Relaxed point defects in ScZr2TlSe6 (P-31m)

Each is one defect in a periodic cell, named by the atoms that it adds and removes. Nearby atoms may have rearranged, and its site needn't be the most stable one. Unless it was free, the lattice is the bulk crystal's, which may come from another functional.

One Tl vacancy (Sc6Se36Tl5Zr12), relaxed in r2SCAN:
59
Lattice="-9.981 -5.7626 0 9.981 -5.7626 0 -19.9621 0 16.1549" pbc="T T T"
Zr -3.31 -9.603 0.013
Zr -6.661 -7.668 0.013
Zr -0.01 -7.697 0.013
Zr -6.661 -3.857 0.013
Zr -0.01 -3.828 0.013
Zr -3.31 -1.922 0.013
Sc -9.981 -5.763 0.067
Se 2.212 -7.694 1.537
Se 5.557 -5.763 1.537
Se 2.212 -3.832 1.537
Se -1.124 -9.578 1.554
Se -4.444 -7.697 1.552
Se -7.733 -5.763 1.554
Se -1.094 -5.763 1.552
Se -4.444 -3.828 1.552
Se -1.124 -1.947 1.554
Tl -3.327 -5.763 4.042
Tl 3.327 -5.763 4.035
Se -5.537 -9.591 6.526
Se -8.857 -7.71 6.523
Se -2.212 -7.694 6.54
Se -12.229 -5.763 6.523
Se -5.557 -5.763 6.54
Se 1.094 -5.763 6.526
Se -8.857 -3.815 6.523
Se -2.212 -3.832 6.54
Se -5.537 -1.934 6.526
Sc -9.981 -5.763 8.011
Zr -9.971 -9.59 8.065
Zr -13.301 -7.668 8.065
Zr -6.671 -7.685 8.065
Sc -16.635 -5.763 8.079
Sc -3.327 -5.763 8.105
Zr -13.301 -3.857 8.065
Zr -6.671 -3.84 8.065
Zr -9.971 -1.935 8.065
Se -14.434 -9.574 9.627
Se -17.752 -7.697 9.63
Se -11.095 -7.692 9.611
Se -21.036 -5.763 9.627
Se -14.401 -5.763 9.63
Se -7.753 -5.763 9.611
Se -17.752 -3.828 9.63
Se -11.095 -3.833 9.611
Se -14.434 -1.951 9.627
Tl -23.289 -5.763 12.097
Tl -16.635 -5.763 12.136
Tl -9.981 -5.763 12.116
Se -18.848 -9.595 14.621
Se -22.172 -7.697 14.603
Se -15.509 -7.714 14.605
Se -25.523 -5.763 14.603
Se -18.888 -5.763 14.605
Se -12.21 -5.763 14.621
Se -22.172 -3.828 14.603
Se -15.509 -3.812 14.605
Se -18.848 -1.93 14.621
Sc -16.635 -5.763 16.128
Sc -23.289 -5.763 16.153
